Relaxed crystal structures

Ca3LaH8 (Pm-3m), relaxed in r2SCAN:
{"group": "Pm-3m", "cell": {"a": 5.482}, "sites": [["Ca", "3c", 0, 0.5, 0.5], ["La", "1a", 0, 0, 0], ["H", "8g", 0.253, 0.253, 0.253]]}

LaMg3H8 (Pm-3m), relaxed in r2SCAN:
{"group": "Pm-3m", "cell": {"a": 5.027}, "sites": [["Mg", "3c", 0, 0.5, 0.5], ["La", "1a", 0, 0, 0], ["H", "8g", 0.2638, 0.2638, 0.2638]]}

SrMg3H8 (Pm-3m), relaxed in r2SCAN:
{"group": "Pm-3m", "cell": {"a": 5.033}, "sites": [["Mg", "3c", 0, 0.5, 0.5], ["Sr", "1a", 0, 0, 0], ["H", "8g", 0.2653, 0.2653, 0.2653]]}

La3ThH8 (Pm-3m), relaxed in r2SCAN:
{"group": "Pm-3m", "cell": {"a": 5.612}, "sites": [["La", "3c", 0, 0.5, 0.5], ["Th", "1a", 0, 0, 0], ["H", "8g", 0.2423, 0.2423, 0.2423]]}

Ba3LaH8 (Pm-3m), relaxed in r2SCAN:
{"group": "Pm-3m", "cell": {"a": 6.124}, "sites": [["Ba", "3c", 0, 0.5, 0.5], ["La", "1a", 0, 0, 0], ["H", "8g", 0.2329, 0.2329, 0.2329]]}

CaLa3H8 (Pm-3m), relaxed in r2SCAN:
{"group": "Pm-3m", "cell": {"a": 5.607}, "sites": [["Ca", "1a", 0, 0, 0], ["La", "3c", 0, 0.5, 0.5], ["H", "8g", 0.2463, 0.2463, 0.2463]]}

Ba3LaH8 (Pm-3m), relaxed in PBE0:
{"group": "Pm-3m", "cell": {"a": 6.113}, "sites": [["Ba", "3c", 0, 0.5, 0.5], ["La", "1a", 0, 0, 0], ["H", "8g", 0.2328, 0.2328, 0.2328]]}
